Relaxed structures from a DFT study of F on O's site in a stack of amorphous Ta2O5 between TiN(001) electrodes

They can include metastable forms and reference structures, such as a clean host or a free molecule. Learned potentials proposed many of the starting structures, and made any amorphous part.

A periodic cell (FN65O99Ta40Ti65), relaxed in r2SCAN:
270
Lattice="10.79 0 0 0 10.79 0 -0.1678 -0.109 26.7477" pbc="T T T"
Ti 10.102 0.859 0.038
N 1.409 1.348 0.016
N 3.067 3.815 0.021
Ti 5.126 4.256 0.031
N 0.582 5.481 0.041
Ti 2.715 5.839 0.016
Ti 8.469 9.278 0.036
Ti 5.97 0.059 0.08
N 8.043 0.491 0.067
Ti 7.641 2.577 0.073
N 7.206 4.663 0.058
N 4.718 6.301 0.072
Ti 6.703 6.654 0.072
Ti 0.151 7.557 0.061
Ti 4.263 8.413 0.093
Ti 1.79 10.125 0.083
N 3.877 10.472 0.122
Ti 9.695 3.023 2.026
Ti 8.88 7.116 2.018
N 10.114 0.925 2.112
N 3.473 1.755 2.109
Ti 5.56 2.147 2.096
N 7.623 2.575 2.133
N 0.99 3.417 2.082
Ti 3.054 3.82 2.148
N 5.139 4.233 2.112
Ti 7.218 4.644 2.139
N 9.29 5.072 2.105
Ti 0.575 5.487 2.108
N 2.644 5.893 2.109
Ti 4.709 6.3 2.144
N 6.79 6.732 2.087
N 0.16 7.562 2.12
Ti 2.232 7.973 2.1
Ti 6.355 8.823 2.055
N 8.453 9.212 2.081
Ti 10.521 9.637 2.116
N 1.805 10.057 2.134
N 5.966 0.091 2.155
Ti 8.044 0.508 2.162
Ti 1.407 1.344 2.15
N 4.296 8.392 2.156
Ti 3.877 10.485 2.168
N 8.043 0.502 4.248
Ti 10.116 0.918 4.245
N 1.399 1.338 4.234
N 5.553 2.162 4.241
Ti 7.635 2.58 4.211
N 9.702 3.001 4.198
Ti 0.973 3.406 4.224
N 3.057 3.826 4.222
Ti 5.133 4.24 4.234
N 7.215 4.66 4.206
Ti 2.645 5.904 4.242
N 4.72 6.322 4.232
Ti 6.794 6.747 4.197
N 8.873 7.148 4.191
Ti 0.14 7.575 4.191
N 2.227 7.979 4.231
N 6.386 8.807 4.229
Ti 8.456 9.212 4.205
Ti 1.802 10.051 4.22
Ti 5.972 0.087 4.265
Ti 3.482 1.756 4.262
Ti 9.293 5.075 4.269
N 0.57 5.494 4.251
Ti 4.322 8.395 4.253
N 10.525 9.634 4.269
N 3.89 10.468 4.281
Ti 8.048 0.492 6.338
Ti 1.398 1.334 6.317
N 7.637 2.583 6.34
Ti 9.694 3.001 6.348
Ti 3.038 3.825 6.299
N 5.128 4.253 6.31
Ti 7.212 4.67 6.268
N 9.283 5.082 6.321
N 2.649 5.908 6.347
Ti 4.718 6.354 6.331
N 6.794 6.746 6.347
Ti 8.86 7.159 6.343
N 0.154 7.563 6.347
N 1.814 10.052 6.337
N 5.98 0.082 6.383
N 10.118 0.919 6.379
N 3.473 1.759 6.355
Ti 5.58 2.154 6.399
N 0.972 3.416 6.358
Ti 0.567 5.512 6.386
Ti 2.226 7.981 6.35
N 4.311 8.395 6.397
Ti 6.398 8.823 6.372
N 8.459 9.217 6.38
Ti 10.535 9.607 6.449
Ti 3.898 10.46 6.399
Ti 5.142 4.341 8.327
N 7.214 4.661 8.31
Ti 9.205 5.069 8.308
N 1.406 1.355 8.423
Ti 3.378 1.877 8.405
Ti 7.708 2.648 8.408
Ti 0.957 3.35 8.445
N 3.034 3.845 8.378
Ti 2.688 5.887 8.389
N 8.864 7.126 8.44
N 2.242 7.964 8.422
Ti 1.793 10.038 8.428
Ti 6.132 0.06 8.465
N 8.068 0.528 8.48
Ti 10.097 0.985 8.471
N 5.576 2.204 8.466
N 9.706 3.013 8.463
N 4.711 6.321 8.462
Ti 6.774 6.731 8.484
Ti 0.176 7.54 8.486
Ti 4.329 8.304 8.508
N 6.396 8.793 8.496
Ti 8.42 9.153 8.546
N 10.506 9.639 8.495
N 3.907 10.491 8.519
N 0.561 5.456 8.608
O 3.647 1.735 10.444
O 4.853 4.099 10.37
O 6.718 6.17 10.443
O 5.852 0.309 10.51
Ta 5.708 2.269 10.514
F 9.325 5.091 10.514
O 1.82 10.029 10.516
Ta 3.685 10.56 10.513
O 0.266 7.502 10.606
Ta 10.67 9.488 10.555
O 10.398 0.802 10.66
O 7.385 3.295 10.73
O 0.856 3.459 10.665
Ta 0.651 5.59 10.685
O 2.564 5.703 10.738
O 4.287 8.7 10.692
O 8.674 9.208 10.691
Ta 7.582 5.152 11.645
Ta 4.099 5.068 11.78
Ta 0.426 2.028 11.899
O 8.235 6.943 12.329
O 5.47 2.054 12.434
O 4.534 6.746 12.369
O 0.106 5.284 12.55
O 4.286 10.574 12.529
Ta 8.318 8.771 12.645
O 10.326 9.324 12.576
O 1.464 0.675 12.67
O 5.998 4.666 12.663
Ta 4.3 8.587 12.758
O 6.357 9.175 12.759
O 9.726 2.495 12.937
O 2.426 8.793 12.968
O 8.017 0.151 13.136
O 3.375 4.047 13.094
Ta 6.065 0.466 13.231
O 1.209 3.168 13.598
O 8.343 4.545 13.555
Ta 1.084 9.901 13.868
Ta 10.37 4.243 14.06
O 7.088 2.21 14.281
Ta 6.614 4.145 14.538
O 8.678 8.514 14.521
O 10.372 0.239 14.577
O 4.469 8.18 14.61
Ta 8.801 1.201 14.695
Ta 2.684 3.822 14.928
O 6.128 6.002 14.924
O 0.517 8.396 14.944
O 5.521 0.06 14.952
O 9.958 5.931 15.032
O 4.903 3.608 15.281
O 3.356 5.613 15.336
O 2.105 10.518 15.333
O 9.493 2.92 15.491
O 0.924 4.259 15.669
Ta 9.838 7.593 15.75
O 2.868 2.192 15.853
Ta 4.695 6.84 15.92
O 7.884 0.263 15.99
O 7.172 4.125 16.452
Ta 6.061 10.593 16.822
Ta 2.153 0.768 16.942
O 0.496 1.594 16.947
O 8.115 7.374 16.856
O 5.441 8.723 16.969
O 5.771 1.703 17.219
Ta 10.355 3.344 17.317
O 3.344 7.333 17.295
Ta 5.497 3.509 17.382
O 9.271 4.958 17.525
O 5.667 5.828 17.45
O -0.054 7.754 17.527
O 4.082 10.689 17.46
Ta 7.616 5.869 17.725
O 3.664 3.831 17.774
O 1.87 9.739 17.89
Ta 3.669 8.88 18.23
O 0.994 4.04 18.276
O 10.064 10.219 18.433
O 7.211 10.438 18.356
O 9.493 2.64 18.791
O 2.32 1.552 18.855
Ta 0.443 8.77 19.032
O 6.087 3.685 19.14
Ta 2.545 3.728 19.313
O 7.789 6.399 19.529
O 4.961 8.899 19.646
O 2.422 8.169 19.725
Ta 8.586 10.324 19.654
O 2.731 5.403 19.991
O 9.418 8.552 19.994
O 0.36 7.066 20.274
O 6.018 1.042 20.39
O 1.025 10.351 20.361
O 3.83 2.804 20.509
O 9.723 4.813 20.532
Ta 2.117 0.946 20.719
O 9.219 0.954 20.71
Ta 9.295 6.623 20.716
O 1.205 2.947 20.797
Ta 9.407 2.896 20.784
O 7.361 9.559 20.925
Ta 5.706 2.869 20.993
Ta 5.534 10.07 21.001
O 3.652 0.014 21.107
O 7.665 3.139 21.142
Ta 2.173 6.846 21.247
O 5.595 4.52 22.081
O 3.821 6.503 22.11
O 1.111 5.422 22.227
O 8.887 6.824 22.491
O 1.506 1.325 22.612
O 9.989 2.982 22.636
O 5.498 1.956 22.695
O 1.847 8.063 22.678
O 5.453 9.238 22.675
O 10.347 9.82 22.745
Ta 1.351 3.644 22.792
O 3.113 3.909 23.037
Ta 4.633 5.357 23.447
Ta 0.468 0.118 23.722
O 5.853 6.692 24.194
Ta 9.033 6.951 24.494
O 7.878 8.541 24.466
Ta 5.905 8.772 24.489
Ta 5.386 1.913 24.567
Ta 9.333 3.024 24.628
O 0.678 3.419 24.604
O 9.026 5 24.575
O 2.847 6.042 24.639
Ta 2.12 7.812 24.577
O 9.928 1.053 24.704
O 7.496 2.479 24.683
O 5.104 3.951 24.749
O 0.064 7.394 24.667
O 5.861 -0.033 24.767
O 3.573 1.595 24.785
O 3.968 8.463 24.759
O 1.617 9.815 24.762
N 8.688 7.045 26.607
N 6.172 8.662 26.636
Ti 3.257 1.616 26.691
N 5.4 2.033 26.734
N 9.543 2.897 26.667
Ti 0.903 3.346 26.713
Ti 9.102 4.974 26.717
N 2.052 7.86 26.707
N 10.338 9.533 26.744

A periodic cell (FN65O99Ta40Ti65), relaxed in r2SCAN:
270
Lattice="10.79 0 0 0 10.79 0 -0.1678 -0.109 26.7477" pbc="T T T"
Ti 10.062 0.861 0.025
N 1.373 1.354 0.004
N 3.033 3.816 0.013
Ti 5.091 4.25 0.036
N 0.541 5.488 0.038
Ti 2.675 5.839 0.012
Ti 0.113 7.564 0.035
Ti 8.427 9.279 0.024
Ti 5.928 0.068 0.086
N 8.007 0.495 0.067
Ti 7.604 2.583 0.068
N 7.17 4.665 0.064
N 4.68 6.301 0.066
Ti 6.663 6.654 0.061
Ti 4.226 8.41 0.099
Ti 1.753 10.138 0.076
N 3.838 10.479 0.114
Ti 9.65 3.023 2.026
Ti 8.84 7.12 2.002
N 10.073 0.931 2.101
Ti 1.365 1.351 2.145
N 3.434 1.756 2.108
Ti 5.523 2.151 2.092
N 7.579 2.579 2.136
N 0.947 3.421 2.071
Ti 3.013 3.826 2.146
N 5.097 4.234 2.113
Ti 7.172 4.645 2.145
N 9.247 5.075 2.101
Ti 0.534 5.487 2.097
N 2.603 5.896 2.091
Ti 4.672 6.301 2.133
N 6.748 6.733 2.087
N 0.114 7.565 2.116
Ti 2.18 7.971 2.104
N 4.252 8.395 2.145
Ti 6.315 8.826 2.072
N 8.41 9.216 2.076
Ti 10.479 9.644 2.108
N 1.764 10.06 2.122
Ti 3.834 10.488 2.15
N 5.924 0.096 2.156
Ti 8.002 0.517 2.163
Ti 10.064 0.924 4.244
N 1.352 1.342 4.231
Ti 7.579 2.58 4.221
N 9.654 3.002 4.197
Ti 0.931 3.405 4.205
N 3.013 3.823 4.224
Ti 5.087 4.236 4.218
N 7.164 4.66 4.217
N 0.525 5.49 4.226
Ti 2.601 5.905 4.203
Ti 6.755 6.749 4.211
N 8.821 7.15 4.182
Ti 0.081 7.573 4.226
N 2.179 7.983 4.208
Ti 4.279 8.396 4.216
N 6.338 8.812 4.227
Ti 8.402 9.219 4.203
N 10.477 9.644 4.249
Ti 1.763 10.065 4.201
Ti 5.923 0.096 4.256
N 7.994 0.506 4.252
Ti 3.442 1.757 4.253
N 5.505 2.167 4.263
Ti 9.245 5.07 4.26
N 4.674 6.323 4.253
N 3.847 10.471 4.274
Ti 7.998 0.502 6.343
Ti 1.338 1.341 6.317
Ti 9.638 2.987 6.342
Ti 2.997 3.822 6.297
N 5.075 4.244 6.321
Ti 7.158 4.665 6.289
N 9.234 5.079 6.318
N 2.591 5.906 6.301
N 6.745 6.74 6.345
Ti 8.809 7.167 6.329
N 0.101 7.571 6.314
Ti 2.172 7.989 6.301
N 4.262 8.394 6.348
N 1.762 10.058 6.322
N 5.927 0.098 6.402
N 10.064 0.925 6.385
N 3.417 1.762 6.353
N 7.582 2.587 6.372
N 0.923 3.412 6.354
Ti 0.527 5.506 6.356
Ti 4.657 6.315 6.404
Ti 6.354 8.819 6.356
N 8.406 9.224 6.376
Ti 10.483 9.625 6.4
Ti 3.835 10.47 6.434
Ti 5.515 2.181 6.455
Ti 9.175 5.047 8.306
N 2.18 7.978 8.349
N 1.344 1.354 8.405
Ti 3.331 1.81 8.431
N 2.982 3.838 8.355
Ti 5.046 4.271 8.386
N 7.152 4.67 8.356
Ti 2.579 5.907 8.37
Ti 6.797 6.743 8.436
N 8.811 7.127 8.428
Ti 0.097 7.525 8.383
Ti 1.769 10.024 8.416
Ti 6.059 0.039 8.496
N 7.999 0.531 8.487
Ti 10.038 1.018 8.523
Ti 7.607 2.65 8.47
N 9.648 3.01 8.456
Ti 0.939 3.375 8.476
N 0.496 5.472 8.547
N 4.668 6.334 8.463
Ti 4.241 8.406 8.451
N 6.348 8.801 8.488
N 10.468 9.619 8.51
N 3.857 10.504 8.479
N 5.489 2.195 8.57
Ti 8.361 9.173 8.565
O 5.692 0.311 10.542
O 10.274 0.732 10.482
O 4.749 4.241 10.546
F 9.392 5.015 10.464
O 2.546 5.944 10.504
Ta 4.519 6.212 10.543
O 6.517 6.252 10.537
O 0.204 7.527 10.469
O 1.813 9.952 10.514
Ta 3.71 10.395 10.49
O 3.4 1.693 10.643
Ta 5.444 2.403 10.633
O 1.107 3.56 10.571
Ta 0.685 5.687 10.641
O 4.182 8.379 10.648
O 8.651 9.156 10.628
Ta 10.604 9.71 10.585
O 7.262 3.233 10.677
Ta 7.609 4.989 11.613
Ta 1.706 2.479 12.089
O 8.366 6.785 12.171
O 5.544 1.884 12.521
O 0.348 5.494 12.516
O 4.255 6.544 12.46
O 4.2 10.246 12.521
O 1.609 0.688 12.6
Ta 8.348 8.578 12.578
O 6.475 9.023 12.612
O 10.291 9.369 12.552
O 6.315 4.748 12.889
Ta 3.898 8.32 12.925
Ta 6.008 0.155 13.08
O 0.307 3.004 13.121
O 8.742 4.27 13.063
O 7.951 0.266 13.208
O 2.99 3.374 13.217
O 2.101 8.614 13.153
Ta 0.927 10.107 13.926
Ta 10.514 4.694 14.137
O 10.409 0.643 14.341
O 7.29 2.582 14.446
O 8.679 8.275 14.409
Ta 7.27 4.508 14.614
Ta 8.696 1.322 14.712
O 4.47 8.248 14.668
O 5.676 0.011 14.896
O 0.352 6.365 14.942
Ta 3.174 3.864 15.046
O 8.881 5.603 15.014
O 6.319 6.171 15.03
O 1.264 4.065 15.276
O 3.555 5.721 15.322
O 0.147 8.993 15.266
O 2.165 10.649 15.262
O 5.17 3.763 15.412
O 9.61 3.069 15.468
Ta 9.913 7.512 15.745
O 7.979 0.309 16.04
O 3.114 2.222 16.043
Ta 4.885 6.912 16.026
O 7.357 4.189 16.67
Ta 6.116 10.616 16.818
Ta 2.225 0.795 16.928
O 0.559 1.607 16.924
O 8.262 7.486 16.948
O 5.519 8.726 16.975
O 5.869 1.705 17.229
Ta 10.365 3.328 17.297
Ta 5.635 3.53 17.35
O 3.439 7.326 17.359
O 4.155 10.686 17.442
O 9.516 5.102 17.55
O 5.82 5.923 17.526
O 0.048 7.72 17.552
O 3.808 3.975 17.809
Ta 7.788 5.929 17.755
O 1.938 9.755 17.883
O 1.111 4.005 18.107
Ta 3.715 8.894 18.255
O 10.111 10.217 18.417
O 7.249 10.409 18.352
O 9.455 2.687 18.752
O 2.384 1.597 18.856
Ta 0.483 8.777 19.006
Ta 2.601 3.741 19.248
O 6.14 3.695 19.188
O 7.852 6.398 19.583
Ta 8.633 10.32 19.642
O 2.48 8.194 19.746
O 5.021 8.947 19.661
O 2.684 5.403 20.003
O 9.445 8.556 19.99
O 6.034 1.081 20.347
O 0.405 7.103 20.297
O 1.076 10.392 20.347
O 3.853 2.854 20.51
O 9.775 4.82 20.542
Ta 2.15 0.988 20.721
O 9.284 0.975 20.657
Ta 9.354 6.634 20.745
Ta 9.436 2.91 20.779
O 1.211 2.973 20.786
Ta 5.739 2.9 20.944
O 7.403 9.644 20.966
Ta 5.566 10.124 21.009
O 3.69 0.058 21.127
O 7.706 3.133 21.194
Ta 2.207 6.863 21.234
O 5.627 4.524 22.108
O 3.844 6.511 22.121
O 1.113 5.449 22.245
O 8.895 6.841 22.508
O 1.521 1.348 22.614
O 10.003 2.984 22.639
O 5.504 1.933 22.678
O 1.863 8.083 22.675
O 5.462 9.236 22.672
O 10.359 9.856 22.715
Ta 1.349 3.671 22.78
O 3.118 3.931 23.038
Ta 4.639 5.343 23.44
Ta 0.468 0.146 23.711
O 5.854 6.692 24.229
Ta 5.37 1.913 24.528
Ta 8.993 6.96 24.505
O 7.853 8.564 24.488
Ta 5.87 8.768 24.471
Ta 9.313 3.029 24.615
O 0.659 3.434 24.599
O 8.988 5.002 24.582
Ta 2.076 7.811 24.559
O 9.906 1.062 24.694
O 7.473 2.482 24.68
O 2.8 6.053 24.654
O 0.036 7.402 24.654
O 5.83 -0.032 24.777
O 3.553 1.601 24.775
O 5.09 3.944 24.758
O 3.943 8.463 24.768
O 1.587 9.821 24.763
N 8.647 7.045 26.618
N 6.128 8.666 26.636
Ti 3.232 1.626 26.671
N 5.368 2.033 26.73
N 9.508 2.905 26.652
Ti 0.871 3.345 26.704
Ti 9.062 4.983 26.724
N 2.018 7.868 26.705
N 10.298 9.536 26.741

A periodic cell (N65O100Ta40Ti65), relaxed in r2SCAN:
270
Lattice="10.79 0 0 0 10.79 0 -0.1678 -0.109 26.7477" pbc="T T T"
Ti 10.059 0.859 0.026
N 1.372 1.351 0.005
N 3.031 3.814 0.013
Ti 5.091 4.246 0.036
N 0.541 5.487 0.04
Ti 2.671 5.836 0.006
Ti 0.112 7.563 0.04
Ti 8.425 9.275 0.028
Ti 5.927 0.066 0.088
N 8.006 0.493 0.069
Ti 7.603 2.579 0.069
N 7.168 4.662 0.064
N 4.678 6.297 0.07
Ti 6.661 6.652 0.059
Ti 4.224 8.406 0.101
Ti 1.752 10.135 0.077
N 3.836 10.476 0.115
Ti 9.65 3.019 2.028
Ti 8.835 7.117 2.006
N 10.071 0.928 2.101
Ti 1.365 1.348 2.146
N 3.433 1.754 2.108
Ti 5.52 2.147 2.096
N 7.577 2.577 2.138
N 0.946 3.418 2.071
Ti 3.013 3.825 2.146
N 5.095 4.231 2.117
Ti 7.168 4.643 2.147
N 9.244 5.072 2.102
Ti 0.531 5.483 2.099
N 2.602 5.894 2.092
Ti 4.671 6.298 2.135
N 6.746 6.73 2.091
N 0.111 7.562 2.117
Ti 2.179 7.967 2.106
N 4.25 8.392 2.148
Ti 6.311 8.821 2.075
N 8.407 9.214 2.077
Ti 10.477 9.643 2.11
N 1.762 10.057 2.123
N 5.922 0.092 2.158
Ti 7.998 0.514 2.165
Ti 3.833 10.486 2.15
Ti 10.062 0.92 4.241
N 1.349 1.339 4.231
Ti 7.577 2.578 4.229
N 9.652 3 4.201
Ti 0.929 3.403 4.204
N 3.01 3.82 4.224
Ti 5.086 4.234 4.223
N 7.163 4.658 4.224
N 0.52 5.487 4.221
Ti 2.596 5.903 4.217
Ti 6.751 6.745 4.221
N 8.818 7.147 4.188
Ti 0.078 7.57 4.224
N 2.177 7.979 4.21
Ti 4.277 8.393 4.22
N 6.335 8.808 4.232
Ti 8.399 9.217 4.203
N 10.473 9.641 4.249
Ti 1.76 10.061 4.203
Ti 5.92 0.092 4.257
N 7.991 0.503 4.255
Ti 3.44 1.754 4.256
N 5.503 2.164 4.264
Ti 9.243 5.069 4.255
N 4.672 6.319 4.253
N 3.844 10.468 4.275
Ti 7.997 0.501 6.346
Ti 1.332 1.337 6.315
Ti 9.634 2.99 6.345
Ti 2.993 3.818 6.298
N 5.075 4.242 6.324
Ti 7.168 4.664 6.303
N 9.232 5.076 6.336
Ti 0.513 5.5 6.35
N 2.586 5.903 6.304
Ti 8.799 7.159 6.338
N 0.096 7.567 6.314
Ti 2.172 7.987 6.301
N 1.758 10.056 6.321
N 5.925 0.095 6.405
N 10.06 0.924 6.385
N 3.415 1.759 6.355
N 7.581 2.586 6.376
N 0.92 3.41 6.353
Ti 4.66 6.313 6.405
N 6.742 6.737 6.354
N 4.26 8.39 6.354
Ti 6.351 8.816 6.362
N 8.401 9.221 6.379
Ti 10.479 9.621 6.398
Ti 3.833 10.466 6.436
Ti 5.514 2.181 6.452
N 2.98 3.831 8.35
N 2.175 7.976 8.345
N 1.342 1.35 8.402
Ti 3.325 1.805 8.431
Ti 5.037 4.263 8.383
N 7.151 4.668 8.363
Ti 9.192 5.051 8.39
Ti 2.564 5.902 8.363
N 8.804 7.136 8.425
Ti 0.094 7.529 8.38
Ti 1.765 10.019 8.412
Ti 6.052 0.042 8.502
N 7.996 0.529 8.487
Ti 10.038 1.012 8.53
Ti 7.608 2.647 8.473
N 9.65 3 8.454
Ti 0.938 3.372 8.484
N 0.508 5.474 8.516
N 4.644 6.326 8.495
Ti 6.785 6.737 8.453
Ti 4.238 8.401 8.457
N 6.342 8.8 8.493
N 10.464 9.617 8.51
N 3.852 10.498 8.486
N 5.487 2.193 8.575
Ti 8.355 9.174 8.576
O 5.69 0.312 10.545
O 10.271 0.728 10.476
O 4.73 4.22 10.547
O 9.425 5.061 10.46
O 2.517 5.913 10.464
O 6.495 6.237 10.528
O 0.202 7.536 10.46
O 1.808 9.954 10.509
Ta 3.703 10.402 10.498
O 3.396 1.682 10.634
Ta 5.471 2.403 10.647
O 1.115 3.547 10.56
Ta 4.487 6.173 10.58
O 8.643 9.173 10.63
Ta 10.6 9.703 10.592
O 7.256 3.205 10.658
Ta 0.567 5.668 10.659
O 4.172 8.378 10.661
Ta 7.762 5.032 11.501
Ta 1.711 2.489 12.088
O 8.339 6.841 12.189
O 5.529 1.889 12.529
O 0.398 5.512 12.544
O 4.225 6.53 12.472
O 4.185 10.261 12.525
O 1.609 0.695 12.596
Ta 8.329 8.625 12.602
O 6.438 9.03 12.624
O 10.291 9.38 12.551
O 6.393 4.76 12.831
Ta 3.897 8.327 12.919
O 8.785 4.284 13.047
Ta 5.993 0.159 13.096
O 0.318 3.014 13.124
O 2.103 8.627 13.144
O 7.94 0.245 13.212
O 2.992 3.385 13.22
Ta 0.931 10.118 13.927
Ta 10.518 4.696 14.152
O 10.406 0.647 14.335
O 7.307 2.594 14.424
O 8.674 8.307 14.422
Ta 7.263 4.534 14.517
Ta 8.695 1.333 14.712
O 4.458 8.256 14.664
O 5.666 0.019 14.907
Ta 3.173 3.869 15.049
O 8.882 5.623 14.988
O 6.311 6.186 15.013
O 0.362 6.364 14.963
O 1.26 4.058 15.303
O 3.553 5.725 15.325
O 0.155 8.992 15.259
O 2.171 10.654 15.262
O 5.163 3.759 15.393
O 9.622 3.065 15.467
Ta 9.914 7.515 15.743
O 7.977 0.322 16.04
O 3.119 2.224 16.048
Ta 4.89 6.916 16.017
O 7.359 4.197 16.648
Ta 6.122 10.622 16.826
Ta 2.236 0.798 16.93
O 0.568 1.604 16.93
O 8.264 7.487 16.941
O 5.521 8.732 16.974
O 5.879 1.711 17.223
Ta 10.38 3.332 17.29
Ta 5.655 3.54 17.32
O 3.442 7.33 17.36
O 9.532 5.105 17.527
O 5.824 5.929 17.517
O 4.162 10.691 17.451
O 0.046 7.728 17.552
Ta 7.795 5.92 17.731
O 3.82 3.988 17.8
O 1.944 9.755 17.885
O 1.12 4.005 18.118
Ta 3.721 8.894 18.255
O 10.119 10.222 18.423
O 7.258 10.411 18.357
O 9.463 2.696 18.749
O 2.394 1.604 18.859
Ta 0.488 8.781 19.005
Ta 2.623 3.742 19.235
O 6.136 3.694 19.177
O 7.865 6.381 19.567
Ta 8.639 10.323 19.648
O 2.487 8.194 19.75
O 5.028 8.949 19.666
O 2.695 5.401 20.009
O 9.445 8.556 19.991
O 6.034 1.083 20.338
O 0.408 7.105 20.296
O 1.086 10.396 20.349
O 3.857 2.856 20.516
O 9.79 4.823 20.542
Ta 2.156 0.994 20.724
O 9.296 0.978 20.658
Ta 9.354 6.633 20.738
Ta 9.448 2.913 20.771
O 1.213 2.971 20.794
Ta 5.749 2.902 20.924
O 7.408 9.659 20.978
Ta 5.568 10.128 21.011
O 3.697 0.064 21.138
O 7.715 3.137 21.181
Ta 2.21 6.859 21.227
O 5.634 4.522 22.105
O 3.843 6.513 22.13
O 1.115 5.449 22.248
O 8.89 6.835 22.504
O 1.522 1.345 22.619
O 10.003 2.988 22.64
O 5.515 1.932 22.674
O 1.861 8.081 22.675
O 5.463 9.23 22.673
O 10.357 9.852 22.713
Ta 1.35 3.672 22.778
O 3.121 3.933 23.039
Ta 4.643 5.334 23.433
Ta 0.465 0.142 23.708
O 5.855 6.689 24.235
Ta 5.373 1.91 24.518
Ta 8.992 6.958 24.497
O 7.852 8.561 24.486
Ta 5.869 8.761 24.468
Ta 9.315 3.027 24.61
O 0.658 3.431 24.6
O 8.986 5 24.585
Ta 2.077 7.81 24.552
O 9.905 1.059 24.693
O 7.474 2.479 24.682
O 2.791 6.05 24.662
O 0.032 7.4 24.657
O 5.829 -0.036 24.779
O 3.556 1.599 24.773
O 5.093 3.939 24.759
O 3.94 8.459 24.769
O 1.582 9.817 24.764
N 9.506 2.904 26.65
N 8.646 7.042 26.614
N 6.126 8.663 26.637
Ti 3.232 1.623 26.667
N 5.368 2.03 26.732
Ti 0.87 3.342 26.703
Ti 9.057 4.98 26.731
N 2.015 7.866 26.704
N 10.296 9.533 26.743
